Relaxed structures from a DFT study of an adlayer of Cp on Si-terminated hexagonal MoSi2(10-11)

They can include metastable forms and reference structures, such as a clean host or a free molecule. Learned potentials proposed many of the starting structures, and made any amorphous part.

A slab (C20H20Mo30Si70), relaxed in rev-vdW-DF2 with the first 45 atoms held:
140
Lattice="13.8718 0 0 -5.2924 12.8226 0 0 0 25" pbc="T T F"
Si 7.802 1.327 6.018
Si 2.546 1.763 6
Si 3.97 3.891 6.018
Si -1.287 4.328 6
Si 0.137 6.456 6.018
Si 8.752 6.892 6
Si -3.696 9.02 6.018
Si 4.919 9.457 6
Si 6.343 11.585 6.018
Si 1.086 12.021 6
Si 11.927 1.24 6.596
Si 8.094 3.804 6.596
Si 4.261 6.369 6.596
Si 0.429 8.933 6.596
Si -3.404 11.498 6.596
Si 5.538 2.025 7.139
Mo 0.258 2.458 7.148
Si 1.705 4.59 7.139
Mo 10.297 5.023 7.148
Si -2.128 7.154 7.139
Mo 6.464 7.587 7.148
Si 7.911 9.719 7.139
Mo 2.631 10.152 7.148
Si 4.079 12.283 7.139
Mo -1.202 12.716 7.148
Mo 9.633 1.958 7.717
Mo 5.8 4.523 7.717
Mo 1.968 7.087 7.717
Mo -1.865 9.652 7.717
Mo 8.174 12.216 7.717
Mo 7.054 0.176 8.287
Si 1.803 0.589 8.296
Mo 3.221 2.74 8.287
Si 11.842 3.153 8.296
Mo -0.612 5.305 8.287
Si 8.009 5.718 8.296
Mo 9.427 7.869 8.287
Si 4.176 8.282 8.296
Mo 5.594 10.434 8.287
Si 0.343 10.847 8.296
Si 11.172 0.112 8.839
Si 7.34 2.676 8.839
Si 3.507 5.241 8.839
Si -0.326 7.805 8.839
Si -4.159 10.37 8.839
Si 13.307 1.318 9.346
Si 4.684 0.876 9.412
Si 0.853 3.44 9.416
Si 9.486 3.883 9.38
Si 10.926 5.978 9.415
Si 5.647 6.455 9.372
Si 7.053 8.589 9.39
Si 1.803 9.024 9.359
Si 3.249 11.143 9.398
Si -2.031 11.583 9.376
Si 8.819 0.796 10.049
Si 4.987 3.332 10.03
Si -2.687 8.455 10.045
Si 7.336 11.041 10.058
Si 1.127 5.906 10.18
Si 2.42 1.573 10.489
Mo 11.028 1.966 10.471
Si 8.674 6.679 10.476
Si 0.983 11.837 10.487
Mo -4.313 12.195 10.546
Si -1.393 4.113 10.628
Mo 7.216 4.511 10.557
Mo 3.331 7.15 10.624
Si 4.786 9.242 10.629
Mo -0.456 9.624 10.579
Mo 6.538 1.469 11.146
Mo 8.885 9.153 11.097
Mo 5.062 11.751 11.139
Mo 2.733 4.056 11.169
Mo -1.172 6.601 11.174
Mo 2.449 10.008 11.527
Mo 0.08 2.145 11.553
Mo 10.127 4.777 11.602
Mo 6.374 7.319 11.574
Mo -1.384 12.506 11.601
Si 12.548 0.115 11.843
Si 8.777 2.658 11.829
Si 5.016 5.155 11.839
Si 1.073 7.888 11.846
Si -2.767 10.399 11.816
Si 4.186 2.13 12.244
Si 6.604 9.785 12.232
Si 2.77 12.452 12.205
Si 0.446 4.457 12.309
Si 10.309 7.274 12.251
Si 1.786 0.636 12.748
Si -1.503 8.575 12.744
Si 0.343 10.988 12.69
Si 8.669 11.089 12.724
Si 10.27 0.978 12.832
Si 11.754 2.878 12.822
Si 6.324 3.367 12.769
Si 8.063 5.757 12.759
Si 2.829 5.769 12.956
Si 4.562 7.291 13.172
C -0.961 6.378 13.596
C 0.96 7.721 13.811
C 0.192 5.41 13.923
H -1.926 6.022 13.975
C -0.526 7.753 14.143
H 3.484 10.186 14.111
C 1.428 6.299 14.171
H 1.546 8.522 14.285
C 4.286 9.628 14.597
C -4.68 11.405 14.629
C 6.873 3.723 14.652
H -0.017 4.75 14.783
C 7.544 5.065 14.802
H 5.869 11.14 14.783
C -4.042 12.75 14.846
H -3.756 9.36 14.933
C 5.535 10.114 14.936
H 7.759 1.678 15.032
H 6.966 5.958 15.033
C 4.226 8.215 14.962
C -3.643 10.441 15.019
H 0.646 0.805 15.075
C 7.891 2.759 15.076
H 8.214 11.285 15.121
H 5.894 3.64 15.154
H 1.774 6.229 15.219
H -0.748 7.955 15.207
H 3.29 7.776 15.318
C 8.822 4.814 15.365
C -2.515 11.122 15.448
C -2.763 12.509 15.4
C 9.038 3.427 15.471
H 9.559 5.585 15.597
C 6.262 9.075 15.626
H 3.248 0.462 15.666
C 5.48 7.95 15.684
H -1.571 10.663 15.741
H 9.971 2.954 15.773
H 7.271 9.171 16.029
H 5.716 7.01 16.177

A slab (C25H25Mo30Si70), relaxed in rev-vdW-DF2 with the first 45 atoms held:
150
Lattice="13.8718 0 0 -5.2924 12.8226 0 0 0 25" pbc="T T F"
Si 7.802 1.327 6.018
Si 2.546 1.763 6
Si 3.97 3.891 6.018
Si -1.287 4.328 6
Si 0.137 6.456 6.018
Si 8.752 6.892 6
Si -3.696 9.02 6.018
Si 4.919 9.457 6
Si 6.343 11.585 6.018
Si 1.086 12.021 6
Si 11.927 1.24 6.596
Si 8.094 3.804 6.596
Si 4.261 6.369 6.596
Si 0.429 8.933 6.596
Si -3.404 11.498 6.596
Si 5.538 2.025 7.139
Mo 0.258 2.458 7.148
Si 1.705 4.59 7.139
Mo 10.297 5.023 7.148
Si -2.128 7.154 7.139
Mo 6.464 7.587 7.148
Si 7.911 9.719 7.139
Mo 2.631 10.152 7.148
Si 4.079 12.283 7.139
Mo -1.202 12.716 7.148
Mo 9.633 1.958 7.717
Mo 5.8 4.523 7.717
Mo 1.968 7.087 7.717
Mo -1.865 9.652 7.717
Mo 8.174 12.216 7.717
Mo 7.054 0.176 8.287
Si 1.803 0.589 8.296
Mo 3.221 2.74 8.287
Si 11.842 3.153 8.296
Mo -0.612 5.305 8.287
Si 8.009 5.718 8.296
Mo 9.427 7.869 8.287
Si 4.176 8.282 8.296
Mo 5.594 10.434 8.287
Si 0.343 10.847 8.296
Si 11.172 0.112 8.839
Si 7.34 2.676 8.839
Si 3.507 5.241 8.839
Si -0.326 7.805 8.839
Si -4.159 10.37 8.839
Si 4.682 0.881 9.406
Si 13.308 1.313 9.364
Si 0.869 3.437 9.411
Si 9.487 3.877 9.39
Si 10.928 5.992 9.41
Si 5.645 6.457 9.366
Si 7.054 8.596 9.389
Si 1.802 9.025 9.351
Si 3.253 11.143 9.399
Si -2.028 11.584 9.367
Si 8.814 0.795 10.049
Si 4.986 3.333 10.026
Si -2.685 8.466 10.039
Si 7.34 11.045 10.062
Si 1.136 5.912 10.169
Si 2.421 1.579 10.483
Mo 11.038 1.963 10.536
Si -1.368 4.145 10.542
Si 8.674 6.689 10.465
Si 0.984 11.838 10.477
Mo -4.303 12.202 10.547
Mo 7.21 4.495 10.561
Mo 3.333 7.153 10.622
Si 4.787 9.241 10.623
Mo -0.454 9.627 10.576
Mo 6.524 1.461 11.142
Mo 8.89 9.16 11.116
Mo 2.728 4.061 11.166
Mo -1.16 6.614 11.168
Mo 5.056 11.727 11.169
Mo 2.444 9.998 11.515
Mo 0.081 2.153 11.576
Mo 10.147 4.791 11.607
Mo 6.38 7.328 11.562
Mo -1.375 12.512 11.584
Si 5.022 5.16 11.825
Si 1.071 7.882 11.832
Si -2.756 10.41 11.796
Si 12.586 0.076 11.857
Si 8.725 2.703 11.851
Si 4.184 2.132 12.229
Si 10.37 7.31 12.227
Si 6.608 9.783 12.233
Si 2.739 12.413 12.227
Si 0.449 4.481 12.31
Si 1.818 0.642 12.749
Si 10.135 0.927 12.712
Si 11.849 3.119 12.716
Si 8.122 5.836 12.692
Si -1.48 8.6 12.747
Si 0.352 11.008 12.691
Si 8.712 11.093 12.737
Si 6.274 3.351 12.828
Si 2.852 5.761 12.968
Si 4.542 7.334 13.128
C -0.945 6.404 13.607
C 0.977 7.742 13.796
C 0.211 5.436 13.928
H -1.912 6.058 13.99
C -0.504 7.779 14.142
C 1.45 6.326 14.171
H 1.559 8.557 14.249
H 4.538 10.429 14.484
C 10.433 1.289 14.628
C -4.538 11.457 14.614
C 6.319 3.481 14.787
H 0.012 4.778 14.792
C -3.832 12.781 14.781
C 10.997 2.649 14.905
H 10.382 3.546 14.862
H 5.256 3.761 14.939
C 4.296 8.216 14.899
C 4.955 9.529 14.933
H 9.382 1.194 14.959
H -3.712 9.38 14.955
C -3.543 10.457 15.005
H 0.897 0.838 15.091
H 3.22 8.179 15.1
H 8.364 11.401 15.13
H 6.175 1.233 15.159
H 1.796 6.27 15.22
H -0.717 7.986 15.207
C 11.36 0.368 15.294
H 7.218 5.522 15.271
H 5.966 12.108 15.264
C -2.55 12.481 15.329
C 6.665 2.175 15.406
C 7.256 4.447 15.427
C -2.373 11.092 15.407
H 3.502 0.404 15.567
C 6.15 9.394 15.598
C 12.106 2.479 15.742
C 5.181 7.327 15.691
H -1.453 10.591 15.706
H 6.883 10.178 15.777
H 4.968 6.281 15.903
C 12.331 1.092 15.953
C 6.294 8.034 16.054
H -1.16 3.285 16.155
C 7.692 2.365 16.285
C 8.059 3.768 16.296
H 13.137 0.673 16.554
H 7.152 7.646 16.602
H 8.157 1.595 16.901
H 8.843 4.202 16.917

A slab (C25H25Mo30Si70), relaxed in rev-vdW-DF2 with the first 45 atoms held:
150
Lattice="13.8718 0 0 -5.2924 12.8226 0 0 0 25" pbc="T T F"
Si 7.802 1.327 6.018
Si 2.546 1.763 6
Si 3.97 3.891 6.018
Si -1.287 4.328 6
Si 0.137 6.456 6.018
Si 8.752 6.892 6
Si -3.696 9.02 6.018
Si 4.919 9.457 6
Si 6.343 11.585 6.018
Si 1.086 12.021 6
Si 11.927 1.24 6.596
Si 8.094 3.804 6.596
Si 4.261 6.369 6.596
Si 0.429 8.933 6.596
Si -3.404 11.498 6.596
Si 5.538 2.025 7.139
Mo 0.258 2.458 7.148
Si 1.705 4.59 7.139
Mo 10.297 5.023 7.148
Si -2.128 7.154 7.139
Mo 6.464 7.587 7.148
Si 7.911 9.719 7.139
Mo 2.631 10.152 7.148
Si 4.079 12.283 7.139
Mo -1.202 12.716 7.148
Mo 9.633 1.958 7.717
Mo 5.8 4.523 7.717
Mo 1.968 7.087 7.717
Mo -1.865 9.652 7.717
Mo 8.174 12.216 7.717
Mo 7.054 0.176 8.287
Si 1.803 0.589 8.296
Mo 3.221 2.74 8.287
Si 11.842 3.153 8.296
Mo -0.612 5.305 8.287
Si 8.009 5.718 8.296
Mo 9.427 7.869 8.287
Si 4.176 8.282 8.296
Mo 5.594 10.434 8.287
Si 0.343 10.847 8.296
Si 11.172 0.112 8.839
Si 7.34 2.676 8.839
Si 3.507 5.241 8.839
Si -0.326 7.805 8.839
Si -4.159 10.37 8.839
Si 4.691 0.887 9.428
Si 13.307 1.312 9.366
Si 0.868 3.425 9.413
Si 9.493 3.887 9.368
Si 10.909 6.002 9.416
Si 5.642 6.454 9.361
Si 7.054 8.578 9.388
Si 1.802 9.027 9.356
Si 3.238 11.143 9.391
Si -2.021 11.589 9.376
Si 4.983 3.33 10.042
Si -2.69 8.458 10.049
Si 8.803 0.79 10.052
Si 7.341 11.028 10.051
Si 1.139 5.91 10.163
Si 2.46 1.582 10.544
Mo 11.027 1.956 10.54
Si -1.367 4.146 10.527
Mo 7.198 4.522 10.465
Si 8.656 6.665 10.539
Si 0.972 11.866 10.498
Mo -4.312 12.192 10.539
Mo 3.33 7.162 10.61
Si 4.784 9.226 10.629
Mo -0.451 9.625 10.574
Mo 2.724 4.069 11.125
Mo 8.877 9.14 11.104
Mo 5.047 11.716 11.124
Mo 6.546 1.524 11.203
Mo -1.155 6.617 11.166
Mo 2.443 10.011 11.521
Mo 0.063 2.145 11.583
Mo 10.133 4.792 11.602
Mo 6.367 7.3 11.56
Mo -1.384 12.506 11.597
Si 8.738 2.737 11.81
Si 5.012 5.107 11.829
Si 1.08 7.885 11.841
Si -2.754 10.395 11.797
Si 12.59 0.04 11.855
Si 6.595 9.755 12.227
Si 2.77 12.425 12.228
Si 0.459 4.473 12.305
Si 10.342 7.284 12.251
Si 4.246 2.18 12.481
Si 1.78 0.585 12.709
Si 10.156 0.865 12.715
Si 11.832 3.174 12.693
Si -1.483 8.59 12.748
Si 0.334 10.966 12.689
Si 8.709 11.063 12.747
Si 7.939 5.498 12.81
Si 6.512 3.557 12.868
Si 2.818 5.778 12.907
Si 4.583 7.24 13.164
C -0.942 6.407 13.601
C 0.991 7.735 13.809
C 0.204 5.429 13.921
H -1.912 6.067 13.98
C -0.494 7.779 14.146
C 1.449 6.307 14.159
H 1.593 8.526 14.278
H 3.654 10.117 14.348
H 2.961 2.026 14.538
C 4.036 2.283 14.473
C 10.491 1.062 14.664
C 4.46 9.487 14.725
C 9.166 11.182 14.659
H 5.003 0.247 14.806
H -0.001 4.774 14.788
H -3.667 9.17 14.833
H 6.147 10.888 14.867
H 10.711 0.023 14.959
H 12.603 1.876 14.952
C 11.534 2.065 15.015
H 3.848 4.497 14.987
C 4.354 8.06 15.004
C 5.766 9.874 14.975
C -3.634 10.238 15.044
H 8.26 1.184 15.085
C 4.953 1.296 15.098
H 8.191 10.924 15.105
C -4.208 12.508 15.136
H 0.463 0.576 15.198
C 9.242 1.639 15.203
C 4.356 3.552 15.17
H 1.81 6.226 15.2
H -0.715 7.985 15.209
H 3.423 7.635 15.39
C 6.495 8.75 15.509
C 5.658 7.666 15.562
C 10.92 3.113 15.677
C -2.637 10.928 15.688
C 9.512 2.865 15.757
H 7.549 8.753 15.785
C -3.002 12.31 15.779
H 5.913 6.656 15.881
C 5.729 1.93 16.024
H 11.42 4.013 16.036
C 5.35 3.33 16.079
H -1.708 10.502 16.066
H 8.773 3.553 16.164
H 2.887 0.258 16.263
H 6.51 1.471 16.63
H 5.803 4.077 16.731

A slab (C25H25Mo30Si70), relaxed in rev-vdW-DF2 with the first 45 atoms held:
150
Lattice="13.8718 0 0 -5.2924 12.8226 0 0 0 25" pbc="T T F"
Si 7.802 1.327 6.018
Si 2.546 1.763 6
Si 3.97 3.891 6.018
Si -1.287 4.328 6
Si 0.137 6.456 6.018
Si 8.752 6.892 6
Si -3.696 9.02 6.018
Si 4.919 9.457 6
Si 6.343 11.585 6.018
Si 1.086 12.021 6
Si 11.927 1.24 6.596
Si 8.094 3.804 6.596
Si 4.261 6.369 6.596
Si 0.429 8.933 6.596
Si -3.404 11.498 6.596
Si 5.538 2.025 7.139
Mo 0.258 2.458 7.148
Si 1.705 4.59 7.139
Mo 10.297 5.023 7.148
Si -2.128 7.154 7.139
Mo 6.464 7.587 7.148
Si 7.911 9.719 7.139
Mo 2.631 10.152 7.148
Si 4.079 12.283 7.139
Mo -1.202 12.716 7.148
Mo 9.633 1.958 7.717
Mo 5.8 4.523 7.717
Mo 1.968 7.087 7.717
Mo -1.865 9.652 7.717
Mo 8.174 12.216 7.717
Mo 7.054 0.176 8.287
Si 1.803 0.589 8.296
Mo 3.221 2.74 8.287
Si 11.842 3.153 8.296
Mo -0.612 5.305 8.287
Si 8.009 5.718 8.296
Mo 9.427 7.869 8.287
Si 4.176 8.282 8.296
Mo 5.594 10.434 8.287
Si 0.343 10.847 8.296
Si 11.172 0.112 8.839
Si 7.34 2.676 8.839
Si 3.507 5.241 8.839
Si -0.326 7.805 8.839
Si -4.159 10.37 8.839
Si 4.686 0.886 9.425
Si 13.306 1.309 9.372
Si 0.86 3.425 9.416
Si 9.493 3.89 9.36
Si 10.917 5.997 9.414
Si 5.641 6.456 9.359
Si 7.055 8.581 9.39
Si 1.803 9.024 9.353
Si 3.243 11.142 9.396
Si -2.025 11.588 9.373
Si 4.979 3.325 10.042
Si -2.69 8.455 10.046
Si 8.802 0.786 10.056
Si 7.336 11.038 10.061
Si 1.138 5.904 10.166
Si 2.459 1.58 10.541
Mo 11.026 1.964 10.546
Mo 7.193 4.524 10.46
Si 8.663 6.661 10.537
Si 0.97 11.861 10.491
Mo -4.31 12.192 10.539
Si -1.371 4.137 10.562
Mo 3.333 7.157 10.61
Si 4.784 9.229 10.636
Mo -0.45 9.623 10.572
Mo 2.724 4.064 11.129
Mo 8.876 9.138 11.105
Mo 5.046 11.725 11.149
Mo 6.533 1.515 11.183
Mo -1.154 6.615 11.166
Mo 2.44 10.005 11.516
Mo 0.066 2.137 11.588
Mo 10.148 4.787 11.582
Mo 6.369 7.293 11.557
Mo -1.383 12.503 11.59
Si 8.711 2.762 11.777
Si 5.014 5.097 11.827
Si 1.082 7.88 11.838
Si -2.752 10.39 11.793
Si 12.57 0.059 11.899
Si 10.341 7.272 12.242
Si 6.596 9.743 12.238
Si 2.733 12.414 12.234
Si 0.442 4.456 12.318
Si 4.243 2.18 12.478
Si 1.788 0.575 12.713
Si 10.072 0.909 12.707
Si -1.479 8.589 12.742
Si 0.327 10.964 12.687
Si 8.71 11.069 12.738
Si 11.821 3.083 12.765
Si 7.953 5.479 12.806
Si 6.517 3.54 12.867
Si 2.817 5.777 12.906
Si 4.599 7.213 13.171
C -0.941 6.409 13.601
C 0.992 7.735 13.807
C 0.202 5.43 13.926
H -1.912 6.072 13.979
C -0.493 7.781 14.144
C 1.449 6.308 14.159
H 1.597 8.527 14.275
H 3.753 10.1 14.354
C 4.087 2.254 14.488
C 10.121 1.549 14.649
H 3.043 1.906 14.585
C 9.227 11.201 14.642
H 5.256 0.314 14.731
C 4.548 9.449 14.722
H 9.058 1.789 14.793
C 11.113 2.673 14.784
H -0.003 4.789 14.803
H -3.742 9.125 14.818
H 6.282 10.796 14.79
C 5.879 9.793 14.915
C 5.127 1.35 15.039
H 10.743 3.684 14.964
H 3.72 4.432 15.044
C 4.404 8.035 15.025
C -3.631 10.191 15.013
H 8.248 11.023 15.117
C -4.035 12.5 15.068
H 0.687 0.597 15.169
C 4.334 3.541 15.176
H 1.813 6.23 15.2
H -0.714 7.986 15.207
C 10.698 0.437 15.38
H 3.466 7.631 15.415
C 6.584 8.654 15.443
C 5.71 7.601 15.544
H 4.926 12.288 15.484
C 12.196 2.144 15.56
C -2.564 10.819 15.611
H 7.648 8.622 15.675
C -2.824 12.221 15.682
H -0.779 2.703 15.829
C 11.948 0.801 15.875
C 5.921 2.057 15.896
H 5.94 6.588 15.868
C 5.416 3.413 15.998
H -1.657 10.333 15.969
H 3.138 0.131 16.129
H 12.621 0.148 16.429
H 6.801 1.677 16.416
H 5.851 4.198 16.617

A slab (C25H25Mo30Si70), relaxed in rev-vdW-DF2 with the first 45 atoms held:
150
Lattice="13.8718 0 0 -5.2924 12.8226 0 0 0 25" pbc="T T F"
Si 7.802 1.327 6.018
Si 2.546 1.763 6
Si 3.97 3.891 6.018
Si -1.287 4.328 6
Si 0.137 6.456 6.018
Si 8.752 6.892 6
Si -3.696 9.02 6.018
Si 4.919 9.457 6
Si 6.343 11.585 6.018
Si 1.086 12.021 6
Si 11.927 1.24 6.596
Si 8.094 3.804 6.596
Si 4.261 6.369 6.596
Si 0.429 8.933 6.596
Si -3.404 11.498 6.596
Si 5.538 2.025 7.139
Mo 0.258 2.458 7.148
Si 1.705 4.59 7.139
Mo 10.297 5.023 7.148
Si -2.128 7.154 7.139
Mo 6.464 7.587 7.148
Si 7.911 9.719 7.139
Mo 2.631 10.152 7.148
Si 4.079 12.283 7.139
Mo -1.202 12.716 7.148
Mo 9.633 1.958 7.717
Mo 5.8 4.523 7.717
Mo 1.968 7.087 7.717
Mo -1.865 9.652 7.717
Mo 8.174 12.216 7.717
Mo 7.054 0.176 8.287
Si 1.803 0.589 8.296
Mo 3.221 2.74 8.287
Si 11.842 3.153 8.296
Mo -0.612 5.305 8.287
Si 8.009 5.718 8.296
Mo 9.427 7.869 8.287
Si 4.176 8.282 8.296
Mo 5.594 10.434 8.287
Si 0.343 10.847 8.296
Si 11.172 0.112 8.839
Si 7.34 2.676 8.839
Si 3.507 5.241 8.839
Si -0.326 7.805 8.839
Si -4.159 10.37 8.839
Si 4.691 0.886 9.428
Si 13.307 1.312 9.366
Si 0.868 3.425 9.413
Si 9.493 3.887 9.368
Si 10.909 6.003 9.416
Si 5.642 6.454 9.361
Si 7.054 8.578 9.388
Si 1.801 9.026 9.356
Si 3.238 11.143 9.391
Si -2.022 11.589 9.375
Si 4.983 3.33 10.042
Si -2.691 8.458 10.05
Si 8.803 0.79 10.052
Si 7.341 11.028 10.051
Si 1.139 5.91 10.164
Si 2.459 1.581 10.544
Mo 11.026 1.956 10.54
Si -1.368 4.146 10.527
Mo 7.198 4.522 10.465
Si 8.656 6.665 10.539
Si 0.972 11.866 10.498
Mo -4.313 12.192 10.538
Mo 3.33 7.162 10.61
Si 4.783 9.226 10.629
Mo -0.451 9.624 10.574
Mo 2.724 4.069 11.126
Mo 8.877 9.14 11.104
Mo 5.047 11.716 11.124
Mo 6.546 1.524 11.204
Mo -1.155 6.617 11.166
Mo 2.443 10.011 11.52
Mo 0.062 2.145 11.583
Mo 10.132 4.792 11.602
Mo 6.366 7.3 11.56
Mo -1.384 12.505 11.596
Si 8.738 2.738 11.808
Si 5.013 5.107 11.828
Si 1.081 7.885 11.841
Si -2.754 10.394 11.797
Si 12.589 0.039 11.855
Si 6.594 9.755 12.227
Si 2.77 12.425 12.227
Si 0.458 4.473 12.304
Si 10.341 7.284 12.251
Si 4.246 2.177 12.479
Si 1.779 0.586 12.709
Si 10.156 0.865 12.715
Si 11.831 3.175 12.693
Si -1.483 8.591 12.749
Si 0.334 10.965 12.689
Si 8.709 11.063 12.746
Si 7.938 5.498 12.81
Si 6.511 3.558 12.869
Si 2.819 5.776 12.909
Si 4.582 7.241 13.164
C -0.942 6.407 13.602
C 0.991 7.734 13.809
C 0.203 5.428 13.921
H -1.913 6.066 13.98
C -0.494 7.779 14.146
C 1.448 6.306 14.159
H 1.593 8.525 14.279
H 3.654 10.12 14.345
H 2.954 2.056 14.534
C 4.037 2.28 14.469
C 10.477 1.063 14.664
C 4.459 9.488 14.724
C 9.159 11.184 14.658
H 4.939 0.215 14.799
H -0.002 4.773 14.787
H -3.651 9.183 14.841
H 6.146 10.888 14.87
H 10.694 0.024 14.963
H 12.589 1.877 14.963
C 11.519 2.064 15.024
H 3.923 4.5 14.981
C 4.35 8.062 15.003
C 5.764 9.874 14.977
H 8.243 1.187 15.071
C 4.923 1.264 15.092
C -3.632 10.252 15.053
H 8.186 10.915 15.1
C -4.233 12.515 15.139
H 0.43 0.577 15.191
C 9.225 1.641 15.196
C 4.399 3.538 15.166
H 1.809 6.225 15.201
H -0.715 7.985 15.209
H 3.418 7.638 15.387
C 6.491 8.75 15.513
C 5.653 7.666 15.564
C 10.902 3.111 15.684
C -2.649 10.953 15.705
C 9.493 2.864 15.756
H 7.544 8.751 15.791
C -3.032 12.331 15.793
H 5.906 6.657 15.884
C 5.721 1.872 16.017
H 11.402 4.009 16.049
C 5.387 3.283 16.073
H -1.719 10.537 16.093
H 8.752 3.552 16.161
H 2.843 0.286 16.284
H 6.487 1.387 16.622
H 5.866 4.016 16.723

A slab (C30H30Mo30Si70), relaxed in rev-vdW-DF2 with the first 45 atoms held:
160
Lattice="13.8718 0 0 -5.2924 12.8226 0 0 0 25" pbc="T T F"
Si 7.802 1.327 6.018
Si 2.546 1.763 6
Si 3.97 3.891 6.018
Si -1.287 4.328 6
Si 0.137 6.456 6.018
Si 8.752 6.892 6
Si -3.696 9.02 6.018
Si 4.919 9.457 6
Si 6.343 11.585 6.018
Si 1.086 12.021 6
Si 11.927 1.24 6.596
Si 8.094 3.804 6.596
Si 4.261 6.369 6.596
Si 0.429 8.933 6.596
Si -3.404 11.498 6.596
Si 5.538 2.025 7.139
Mo 0.258 2.458 7.148
Si 1.705 4.59 7.139
Mo 10.297 5.023 7.148
Si -2.128 7.154 7.139
Mo 6.464 7.587 7.148
Si 7.911 9.719 7.139
Mo 2.631 10.152 7.148
Si 4.079 12.283 7.139
Mo -1.202 12.716 7.148
Mo 9.633 1.958 7.717
Mo 5.8 4.523 7.717
Mo 1.968 7.087 7.717
Mo -1.865 9.652 7.717
Mo 8.174 12.216 7.717
Mo 7.054 0.176 8.287
Si 1.803 0.589 8.296
Mo 3.221 2.74 8.287
Si 11.842 3.153 8.296
Mo -0.612 5.305 8.287
Si 8.009 5.718 8.296
Mo 9.427 7.869 8.287
Si 4.176 8.282 8.296
Mo 5.594 10.434 8.287
Si 0.343 10.847 8.296
Si 11.172 0.112 8.839
Si 7.34 2.676 8.839
Si 3.507 5.241 8.839
Si -0.326 7.805 8.839
Si -4.159 10.37 8.839
Si 4.687 0.884 9.398
Si 13.311 1.313 9.353
Si 0.872 3.434 9.408
Si 9.485 3.88 9.385
Si 10.921 5.999 9.413
Si 5.644 6.448 9.373
Si 7.047 8.589 9.387
Si 1.808 9.023 9.36
Si 3.239 11.141 9.396
Si -2.029 11.585 9.37
Si 8.818 0.788 10.049
Si 4.988 3.345 10.037
Si 7.336 11.031 10.047
Si -2.677 8.477 10.051
Si 1.138 5.91 10.167
Si 2.417 1.576 10.487
Mo 11.043 1.954 10.534
Si -1.366 4.144 10.527
Si 8.67 6.696 10.464
Si 0.974 11.833 10.473
Mo -4.309 12.19 10.541
Mo 7.217 4.498 10.558
Mo 3.335 7.158 10.62
Si 4.784 9.245 10.62
Mo -0.438 9.637 10.627
Mo 6.526 1.458 11.107
Mo 8.89 9.163 11.109
Mo 5.042 11.727 11.142
Mo 2.732 4.058 11.157
Mo -1.168 6.605 11.171
Mo 2.443 10.015 11.525
Mo 0.071 2.152 11.566
Mo 10.13 4.796 11.607
Mo 6.37 7.336 11.563
Mo -1.364 12.502 11.567
Si 12.602 0.045 11.797
Si 1.073 7.865 11.816
Si -2.753 10.412 11.838
Si 8.774 2.667 11.85
Si 5.051 5.153 11.91
Si 4.23 2.152 12.219
Si 10.36 7.316 12.233
Si 6.608 9.803 12.22
Si 2.717 12.429 12.236
Si 0.466 4.469 12.297
Si 1.866 0.698 12.73
Si 11.818 3.158 12.672
Si 8.09 5.858 12.705
Si 10.145 0.896 12.767
Si 6.315 3.325 12.836
Si -1.482 8.568 12.782
Si 0.4 11.089 12.812
Si 8.713 11.079 12.765
Si 2.867 5.727 12.96
Si 4.508 7.359 13.1
C -0.929 6.369 13.61
C 1.005 7.687 13.768
C 0.225 5.394 13.923
H -1.895 6.029 14.002
C -0.471 7.739 14.142
C 1.466 6.276 14.165
H 1.623 8.487 14.191
H 3.691 10.337 14.442
H 6.199 12.702 14.515
C 10.873 0.783 14.627
H 4.772 0.461 14.67
H 7.35 2.146 14.654
C 6.946 3.176 14.681
C 8.997 11.207 14.694
H 8.962 4.233 14.77
H 0.023 4.726 14.78
C 4.428 9.642 14.842
H -0.948 10.646 14.752
C 0.065 11.086 14.774
H 12.631 2.212 14.906
C 4.261 8.178 14.879
H 9.929 9.159 15.044
H 7.967 10.966 15.017
H 0.314 0.623 15.139
C 11.593 1.981 15.137
C 7.94 4.185 15.139
H 1.804 6.232 15.218
H 3.291 7.804 15.23
H -0.662 7.938 15.213
C -3.904 10.229 15.247
C -4.419 12.519 15.238
C 0.083 12.524 15.165
C 5.63 9.952 15.421
H 3.624 12.732 15.396
C 9.678 0.683 15.487
H 4.883 2.766 15.569
C 5.802 3.349 15.612
C 5.463 7.678 15.589
H 6.007 10.96 15.583
C 1.003 10.452 15.73
H 5.658 6.628 15.779
H 1.196 9.386 15.806
C 6.276 8.738 15.87
C -3.01 10.895 16.04
C -3.323 12.303 16.035
C 10.836 2.549 16.136
C 7.413 4.87 16.201
C 0.971 12.698 16.184
C 9.654 1.757 16.34
H 7.255 8.689 16.347
C 6.091 4.357 16.487
C 1.539 11.412 16.537
H 2.524 0.242 16.58
H -2.19 10.446 16.6
H 6.501 0.823 16.668
H 11.094 3.445 16.7
H 7.91 5.668 16.755
H 8.867 1.985 17.057
H 5.437 4.72 17.28
H 2.273 11.244 17.326
